Relaxed structures from a DFT study of SiCl2OC(CH3)(CHC(CH3)(O)) adsorbed on Ru/Si-terminated CsCl-type RuSi(110)

They can include metastable forms and reference structures, such as a clean host or a free molecule. Learned potentials proposed many of the starting structures, and made any amorphous part.

A slab (C5Cl2H7O2Ru56Si57), relaxed in rev-vdW-DF2 with the first 56 atoms held:
129
Lattice="14.3579 0 0 -4.786 11.8446 0 0 0 25" pbc="T T F"
Si 3.59 0 6
Si 10.768 0 6
Ru 1.196 0.846 6
Ru 8.375 0.846 6
Si 5.982 1.692 6
Si 13.161 1.692 6
Ru 3.59 2.538 6
Ru 10.768 2.538 6
Si 1.196 3.384 6
Si 8.375 3.384 6
Ru -1.196 4.23 6
Ru 5.982 4.23 6
Si 3.59 5.076 6
Si 10.768 5.076 6
Ru 1.196 5.922 6
Ru 8.375 5.922 6
Si -1.196 6.768 6
Si 5.982 6.768 6
Ru 3.59 7.614 6
Ru 10.768 7.614 6
Si 1.197 8.46 6
Si 8.375 8.46 6
Ru -1.196 9.306 6
Ru 5.982 9.306 6
Si -3.59 10.152 6
Si 3.59 10.152 6
Ru 1.197 10.999 6
Ru 8.375 10.999 6
Si 0 0 8.072
Si 7.179 0 8.072
Ru 4.786 0.846 8.072
Ru 11.965 0.846 8.072
Si 2.393 1.692 8.072
Si 9.572 1.692 8.072
Ru 0 2.538 8.072
Ru 7.179 2.538 8.072
Si 4.786 3.384 8.072
Si 11.965 3.384 8.072
Ru 2.393 4.23 8.072
Ru 9.572 4.23 8.072
Si 0 5.076 8.072
Si 7.179 5.076 8.072
Ru -2.393 5.922 8.072
Ru 4.786 5.922 8.072
Si 2.393 6.768 8.072
Si 9.572 6.768 8.072
Ru 0 7.614 8.072
Ru 7.179 7.614 8.072
Si -2.393 8.46 8.072
Si 4.786 8.46 8.072
Ru 2.393 9.306 8.072
Ru 9.572 9.306 8.072
Si 0 10.152 8.072
Si 7.179 10.152 8.072
Ru -2.393 10.999 8.072
Ru 4.786 10.999 8.072
Ru 1.232 0.82 10.104
Ru 8.371 0.837 10.086
Ru 3.594 2.543 10.084
Ru 10.764 2.529 10.086
Ru 5.989 4.245 10.084
Ru -1.239 4.262 10.09
Ru 8.394 5.93 10.088
Ru 1.209 5.967 10.072
Ru 3.608 7.635 10.086
Ru 10.771 7.601 10.122
Ru -1.187 9.306 10.103
Ru 6.001 9.312 10.092
Ru 1.191 10.991 10.088
Ru 8.4 10.976 10.105
Si 3.617 0.022 10.168
Si 10.763 -0.001 10.188
Si 5.979 1.695 10.186
Si 13.156 1.689 10.172
Si 1.186 3.411 10.191
Si 8.366 3.377 10.176
Si 3.582 5.082 10.177
Si 10.755 5.064 10.21
Si 5.979 6.764 10.182
Si 1.218 8.46 10.194
Si 8.36 8.451 10.213
Si -3.619 10.151 10.191
Si 3.591 10.151 10.181
Si -1.175 6.725 10.261
Ru 4.788 0.845 12.123
Ru 11.966 0.837 12.121
Ru 7.169 2.537 12.117
Ru -0.021 2.554 12.092
Ru 2.399 4.227 12.126
Ru 9.543 4.185 12.124
Ru 4.759 5.924 12.122
Ru 7.154 7.572 12.132
Si -2.398 8.465 12.068
Ru 2.4 9.311 12.129
Ru 4.775 10.989 12.125
Si 11.957 3.385 12.216
Si 9.528 6.712 12.244
Ru -0.049 7.625 12.241
Ru 9.547 9.315 12.202
Si 0.015 10.155 12.235
Ru -2.401 10.964 12.193
Si 7.194 0.019 12.306
Si 0.009 0.057 12.266
Si 2.372 1.688 12.269
Si 9.555 1.658 12.309
Si 4.788 3.396 12.306
Si 7.132 5.049 12.324
Ru -2.403 5.965 12.292
Si 2.349 6.746 12.284
Si 4.773 8.447 12.302
Si 7.139 10.149 12.254
Si 0.099 5.028 12.716
O -0.305 4.846 14.398
C -0.762 7.771 14.395
Si -2.363 10.203 14.413
C -1.826 6.7 14.457
C -1.561 5.331 14.616
Cl 9.955 9.338 14.761
H -2.779 7.038 14.877
O -1.356 8.981 14.873
H 11.949 3.395 15.067
H 1.007 6.663 15.101
H 1.107 8.439 15.239
C 0.441 7.571 15.323
C 11.922 4.431 15.435
H 10.884 4.788 15.462
Cl -2.214 11.508 16.014
H 0.075 7.516 16.365
H 12.324 4.422 16.463

A slab (C5Cl2H7O2Ru56Si57), relaxed in rev-vdW-DF2 with the first 56 atoms held:
129
Lattice="14.3579 0 0 -4.786 11.8446 0 0 0 25" pbc="T T F"
Si 3.59 0 6
Si 10.768 0 6
Ru 1.196 0.846 6
Ru 8.375 0.846 6
Si 5.982 1.692 6
Si 13.161 1.692 6
Ru 3.59 2.538 6
Ru 10.768 2.538 6
Si 1.196 3.384 6
Si 8.375 3.384 6
Ru -1.196 4.23 6
Ru 5.982 4.23 6
Si 3.59 5.076 6
Si 10.768 5.076 6
Ru 1.196 5.922 6
Ru 8.375 5.922 6
Si -1.196 6.768 6
Si 5.982 6.768 6
Ru 3.59 7.614 6
Ru 10.768 7.614 6
Si 1.197 8.46 6
Si 8.375 8.46 6
Ru -1.196 9.306 6
Ru 5.982 9.306 6
Si -3.59 10.152 6
Si 3.59 10.152 6
Ru 1.197 10.999 6
Ru 8.375 10.999 6
Si 0 0 8.072
Si 7.179 0 8.072
Ru 4.786 0.846 8.072
Ru 11.965 0.846 8.072
Si 2.393 1.692 8.072
Si 9.572 1.692 8.072
Ru 0 2.538 8.072
Ru 7.179 2.538 8.072
Si 4.786 3.384 8.072
Si 11.965 3.384 8.072
Ru 2.393 4.23 8.072
Ru 9.572 4.23 8.072
Si 0 5.076 8.072
Si 7.179 5.076 8.072
Ru -2.393 5.922 8.072
Ru 4.786 5.922 8.072
Si 2.393 6.768 8.072
Si 9.572 6.768 8.072
Ru 0 7.614 8.072
Ru 7.179 7.614 8.072
Si -2.393 8.46 8.072
Si 4.786 8.46 8.072
Ru 2.393 9.306 8.072
Ru 9.572 9.306 8.072
Si 0 10.152 8.072
Si 7.179 10.152 8.072
Ru -2.393 10.999 8.072
Ru 4.786 10.999 8.072
Ru 1.175 0.879 10.102
Ru 8.373 0.857 10.082
Ru 10.782 2.546 10.086
Ru 3.574 2.576 10.116
Ru -1.198 4.232 10.12
Ru 5.986 4.237 10.086
Ru 1.185 5.948 10.14
Ru 8.384 5.925 10.085
Ru 3.582 7.609 10.08
Ru 10.789 7.586 10.11
Ru -1.162 9.249 10.149
Ru 5.98 9.298 10.085
Ru 1.186 10.989 10.08
Ru 8.379 10.996 10.087
Si 3.592 0.011 10.182
Si 5.984 1.693 10.184
Si 13.152 1.677 10.21
Si 1.182 3.36 10.204
Si 8.372 3.382 10.176
Si 3.626 5.09 10.171
Si 10.756 5.067 10.202
Si -1.202 6.766 10.226
Si 5.986 6.772 10.179
Si 1.208 8.477 10.202
Si 8.372 8.461 10.187
Si -3.599 10.154 10.185
Si 3.593 10.159 10.169
Si 5.977 11.841 10.175
Ru 4.816 0.833 12.119
Ru 11.932 0.81 12.125
Ru 7.165 2.55 12.124
Ru 9.539 4.207 12.125
Si -0.012 5.077 12.124
Ru 4.793 5.941 12.121
Ru 7.17 7.609 12.124
Ru 2.427 9.325 12.116
Ru 9.568 9.291 12.126
Ru -2.399 11.026 12.106
Ru 4.777 11.004 12.113
Ru -0.016 2.532 12.207
Si 11.898 3.325 12.233
Ru 2.369 4.224 12.221
Ru -2.375 5.901 12.21
Si 2.418 6.776 12.174
Si 9.53 6.753 12.235
Si -2.408 8.511 12.214
Si 7.212 0.027 12.321
Si 2.455 1.689 12.263
Si 9.536 1.669 12.34
Si 4.779 3.385 12.293
Si 7.163 5.069 12.302
Si 4.828 8.499 12.326
Si 7.157 10.125 12.319
Si 0.011 10.176 12.254
Si 9.551 11.805 12.262
Ru 0.012 7.583 12.371
Si 1.675 4.383 14.45
O -2.42 6.108 14.368
C -0.575 7.677 14.492
C 0.695 6.994 14.568
Cl 0.235 2.783 14.837
O 0.628 5.651 14.892
H 2.833 7.235 14.938
H -0.543 8.697 14.893
H 1.909 8.762 14.895
C -1.727 6.9 15.027
C 1.872 7.705 15.195
Cl 2.974 4.214 16.073
H 1.761 7.641 16.293
C -2.016 7.065 16.487
H -2.231 8.124 16.705
H 11.492 6.441 16.785
H -1.123 6.79 17.071

A slab (C5Cl2H7O2Ru56Si57), relaxed in rev-vdW-DF2 with the first 56 atoms held:
129
Lattice="14.3579 0 0 -4.786 11.8446 0 0 0 25" pbc="T T F"
Si 3.59 0 6
Si 10.768 0 6
Ru 1.196 0.846 6
Ru 8.375 0.846 6
Si 5.982 1.692 6
Si 13.161 1.692 6
Ru 3.59 2.538 6
Ru 10.768 2.538 6
Si 1.196 3.384 6
Si 8.375 3.384 6
Ru -1.196 4.23 6
Ru 5.982 4.23 6
Si 3.59 5.076 6
Si 10.768 5.076 6
Ru 1.196 5.922 6
Ru 8.375 5.922 6
Si -1.196 6.768 6
Si 5.982 6.768 6
Ru 3.59 7.614 6
Ru 10.768 7.614 6
Si 1.197 8.46 6
Si 8.375 8.46 6
Ru -1.196 9.306 6
Ru 5.982 9.306 6
Si -3.59 10.152 6
Si 3.59 10.152 6
Ru 1.197 10.999 6
Ru 8.375 10.999 6
Si 0 0 8.072
Si 7.179 0 8.072
Ru 4.786 0.846 8.072
Ru 11.965 0.846 8.072
Si 2.393 1.692 8.072
Si 9.572 1.692 8.072
Ru 0 2.538 8.072
Ru 7.179 2.538 8.072
Si 4.786 3.384 8.072
Si 11.965 3.384 8.072
Ru 2.393 4.23 8.072
Ru 9.572 4.23 8.072
Si 0 5.076 8.072
Si 7.179 5.076 8.072
Ru -2.393 5.922 8.072
Ru 4.786 5.922 8.072
Si 2.393 6.768 8.072
Si 9.572 6.768 8.072
Ru 0 7.614 8.072
Ru 7.179 7.614 8.072
Si -2.393 8.46 8.072
Si 4.786 8.46 8.072
Ru 2.393 9.306 8.072
Ru 9.572 9.306 8.072
Si 0 10.152 8.072
Si 7.179 10.152 8.072
Ru -2.393 10.999 8.072
Ru 4.786 10.999 8.072
Ru 1.2 0.837 10.089
Ru 8.397 0.815 10.101
Ru 10.761 2.547 10.088
Ru 3.566 2.566 10.11
Ru -1.188 4.233 10.085
Ru 5.962 4.266 10.107
Ru 1.219 5.893 10.101
Ru 8.38 5.921 10.084
Ru 3.574 7.641 10.139
Ru 10.774 7.622 10.086
Ru -1.186 9.323 10.084
Ru 5.954 9.336 10.107
Ru 8.367 10.989 10.086
Si 3.58 -0.001 10.185
Si 10.773 0.009 10.203
Si 5.984 1.702 10.183
Si 13.159 1.689 10.168
Si 1.189 3.371 10.214
Si 8.376 3.391 10.181
Si 3.571 5.046 10.199
Si 10.766 5.076 10.186
Si -1.212 6.764 10.162
Si 6.022 6.781 10.172
Si 1.172 8.453 10.183
Si 8.384 8.464 10.175
Si -3.588 10.153 10.189
Si 3.598 10.157 10.228
Ru 1.245 10.936 10.156
Ru 4.771 0.855 12.108
Ru 11.98 0.865 12.117
Ru -0.026 2.506 12.123
Ru 7.204 2.538 12.109
Ru 9.56 4.247 12.132
Ru 11.96 5.924 12.117
Si 2.364 6.782 12.12
Ru -0.036 7.589 12.094
Ru 7.198 7.636 12.112
Ru 9.574 9.302 12.125
Ru -2.39 10.987 12.133
Si 7.149 0.042 12.223
Ru 2.379 4.239 12.217
Ru 4.767 5.912 12.205
Si 4.821 8.434 12.183
Ru 4.766 10.996 12.215
Si 2.369 1.666 12.273
Si 9.599 1.724 12.258
Si 4.839 3.37 12.258
Si 11.953 3.396 12.316
Si -0.062 5.034 12.266
Si 7.168 5.08 12.293
Si 9.585 6.775 12.308
Si -2.418 8.448 12.301
Si -0.014 10.153 12.259
Si 7.23 10.179 12.263
Si 9.576 11.831 12.315
Ru 2.429 9.261 12.389
O 4.77 10.882 14.388
Si 4.216 6.153 14.461
C 2.626 9.764 14.523
C 2.449 8.347 14.642
H 0.946 6.772 14.829
H 1.749 10.344 14.844
Cl 2.676 4.612 14.865
H 0.297 8.437 14.865
O 3.546 7.61 15.022
C 3.877 10.365 15.077
C 1.142 7.799 15.16
Cl 5.562 5.835 16.011
H 1.206 7.781 16.264
C 4.037 10.333 16.564
H 4.137 9.28 16.877
H 4.924 10.898 16.87
H 3.137 10.733 17.056

A slab (C5Cl2H7O2Ru56Si57), relaxed in rev-vdW-DF2 with the first 56 atoms held:
129
Lattice="14.3579 0 0 -4.786 11.8446 0 0 0 25" pbc="T T F"
Si 3.59 0 6
Si 10.768 0 6
Ru 1.196 0.846 6
Ru 8.375 0.846 6
Si 5.982 1.692 6
Si 13.161 1.692 6
Ru 3.59 2.538 6
Ru 10.768 2.538 6
Si 1.196 3.384 6
Si 8.375 3.384 6
Ru -1.196 4.23 6
Ru 5.982 4.23 6
Si 3.59 5.076 6
Si 10.768 5.076 6
Ru 1.196 5.922 6
Ru 8.375 5.922 6
Si -1.196 6.768 6
Si 5.982 6.768 6
Ru 3.59 7.614 6
Ru 10.768 7.614 6
Si 1.197 8.46 6
Si 8.375 8.46 6
Ru -1.196 9.306 6
Ru 5.982 9.306 6
Si -3.59 10.152 6
Si 3.59 10.152 6
Ru 1.197 10.999 6
Ru 8.375 10.999 6
Si 0 0 8.072
Si 7.179 0 8.072
Ru 4.786 0.846 8.072
Ru 11.965 0.846 8.072
Si 2.393 1.692 8.072
Si 9.572 1.692 8.072
Ru 0 2.538 8.072
Ru 7.179 2.538 8.072
Si 4.786 3.384 8.072
Si 11.965 3.384 8.072
Ru 2.393 4.23 8.072
Ru 9.572 4.23 8.072
Si 0 5.076 8.072
Si 7.179 5.076 8.072
Ru -2.393 5.922 8.072
Ru 4.786 5.922 8.072
Si 2.393 6.768 8.072
Si 9.572 6.768 8.072
Ru 0 7.614 8.072
Ru 7.179 7.614 8.072
Si -2.393 8.46 8.072
Si 4.786 8.46 8.072
Ru 2.393 9.306 8.072
Ru 9.572 9.306 8.072
Si 0 10.152 8.072
Si 7.179 10.152 8.072
Ru -2.393 10.999 8.072
Ru 4.786 10.999 8.072
Ru 1.183 0.888 10.104
Ru 8.373 0.866 10.063
Ru 3.587 2.537 10.089
Ru 10.803 2.504 10.106
Ru -1.165 4.206 10.105
Ru 5.985 4.227 10.084
Ru 1.2 5.934 10.091
Ru 8.369 5.936 10.08
Ru 3.604 7.619 10.083
Ru 10.741 7.661 10.117
Ru -1.198 9.299 10.082
Ru 6.014 9.3 10.139
Ru 1.195 11 10.085
Ru 8.399 10.997 10.105
Si 3.603 0.006 10.167
Si 5.987 1.694 10.187
Si 13.177 1.707 10.201
Si 1.206 3.396 10.213
Si 8.369 3.382 10.176
Si 3.591 5.074 10.175
Si 10.769 5.064 10.177
Si 5.971 6.749 10.186
Si -1.199 6.769 10.181
Si 1.189 8.46 10.186
Si -3.569 10.158 10.188
Si 3.575 10.151 10.168
Si 5.956 11.829 10.171
Si 8.368 8.46 10.253
Ru 4.792 0.847 12.123
Ru 7.185 2.547 12.126
Ru 9.548 4.211 12.107
Ru 2.412 4.255 12.125
Ru -2.388 5.907 12.107
Ru 4.779 5.902 12.119
Ru -0.019 7.622 12.129
Ru 2.39 9.295 12.117
Ru -2.356 11.034 12.1
Ru 4.697 11.045 12.094
Si -4.757 11.797 12.125
Ru 11.992 0.83 12.206
Ru -0.005 2.539 12.216
Si 9.587 6.706 12.195
Ru 7.222 7.592 12.227
Si 4.744 8.418 12.228
Si 7.132 0.01 12.316
Si 2.434 1.719 12.276
Si 9.589 1.697 12.303
Si 4.801 3.373 12.299
Si 11.906 3.389 12.258
Si 0.012 5.098 12.262
Si 7.167 5.081 12.334
Si 2.382 6.782 12.309
Si -2.401 8.453 12.269
Ru 9.562 9.305 12.26
Si 0.017 10.159 12.297
Si 7.062 10.222 12.415
O 6.742 9.814 14.058
C 7.406 8.569 14.244
C 8.867 8.831 14.412
Si 12.62 0.588 14.473
H 9.466 7.958 14.692
Cl -0.269 2.257 14.778
C 9.458 10.059 14.79
H -2.926 10.934 14.904
O 8.792 11.191 15.086
H 5.717 7.588 15.181
H -2.958 9.161 15.157
C -3.5 10.098 15.337
C 6.781 7.773 15.374
H 7.288 6.807 15.5
Cl 11.321 0.909 16.052
H 6.873 8.347 16.315
H -3.57 10.278 16.423
